Relaxed crystal structures

CsBaSr2 (Fm-3m), relaxed in r2SCAN+rVV10:
{"group": "Fm-3m", "cell": {"a": 10.248}, "sites": [["Sr", "8c", 0.25, 0.25, 0.25], ["Ba", "4a", 0, 0, 0], ["Cs", "4b", 0.5, 0.5, 0.5]]}

Sr2AuTe (R-3m), relaxed in r2SCAN+rVV10:
{"group": "R-3m", "cell": {"a": 4.609, "c": 22.514}, "sites": [["Sr", "6c", 0, 0, 0.2543], ["Au", "3a", 0, 0, 0], ["Te", "3b", 0, 0, 0.5]]}

Sr2PtAu (Fm-3m), relaxed in r2SCAN+rVV10:
{"group": "Fm-3m", "cell": {"a": 7.403}, "sites": [["Sr", "8c", 0.25, 0.25, 0.25], ["Pt", "4a", 0, 0, 0], ["Au", "4b", 0.5, 0.5, 0.5]]}

KSr2As (R-3m), relaxed in r2SCAN+rVV10:
{"group": "R-3m", "cell": {"a": 4.564, "c": 34.015}, "sites": [["Sr", "6c", 0, 0, 0.2133], ["K", "3a", 0, 0, 0], ["As", "3b", 0, 0, 0.5]]}

KSr2Ir (R-3m), relaxed in r2SCAN+rVV10:
{"group": "R-3m", "cell": {"a": 4.407, "c": 31.991}, "sites": [["Sr", "6c", 0, 0, 0.2127], ["K", "3a", 0, 0, 0], ["Ir", "3b", 0, 0, 0.5]]}

Sr2Ir (Fm-3m), relaxed in r2SCAN+rVV10:
{"group": "Fm-3m", "cell": {"a": 7.168}, "sites": [["Sr", "8c", 0.25, 0.25, 0.25], ["Ir", "4a", 0, 0, 0]]}

Sr2AuTe (Cmcm), relaxed in r2SCAN+rVV10:
{"group": "Cmcm", "cell": {"a": 4.525, "b": 25.039, "c": 4.711}, "sites": [["Sr", "4c", 0, 0.0601, 0.25], ["Sr", "4c", 0, 0.3232, 0.25], ["Au", "4c", 0, 0.4648, 0.25], ["Te", "4c", 0, 0.1893, 0.25]]}

KSr2Bi (Cmcm), relaxed in r2SCAN+rVV10:
{"group": "Cmcm", "cell": {"a": 4.96, "b": 15.261, "c": 9.825}, "sites": [["Sr", "8f", 0, 0.6445, 0.0514], ["K", "4c", 0, 0.9393, 0.25], ["Bi", "4c", 0, 0.2376, 0.25]]}

CsSr2Bi (R-3m), relaxed in r2SCAN+rVV10:
{"group": "R-3m", "cell": {"a": 4.953, "c": 36.279}, "sites": [["Sr", "6c", 0, 0, 0.213], ["Cs", "3a", 0, 0, 0], ["Bi", "3b", 0, 0, 0.5]]}

LiSr2As (R3m), relaxed in r2SCAN+rVV10:
{"group": "R3m", "cell": {"a": 4.407, "c": 23.215}, "sites": [["Sr", "3a", 0, 0, 0], ["Sr", "3a", 0, 0, 0.1792], ["As", "3a", 0, 0, 0.4194], ["Li", "3a", 0, 0, 0.758]]}

BaSr2As (R-3m), relaxed in r2SCAN+rVV10:
{"group": "R-3m", "cell": {"a": 4.553, "c": 33.286}, "sites": [["Sr", "6c", 0, 0, 0.2143], ["Ba", "3a", 0, 0, 0], ["As", "3b", 0, 0, 0.5]]}

CsSr2As (R-3m), relaxed in optB86b-vdW:
{"group": "R-3m", "cell": {"a": 4.603, "c": 35.504}, "sites": [["Sr", "6c", 0, 0, 0.211], ["Cs", "3a", 0, 0, 0], ["As", "3b", 0, 0, 0.5]]}

CsSr2As (R-3m), relaxed in r2SCAN+rVV10:
{"group": "R-3m", "cell": {"a": 4.613, "c": 35.786}, "sites": [["Sr", "6c", 0, 0, 0.2105], ["Cs", "3a", 0, 0, 0], ["As", "3b", 0, 0, 0.5]]}
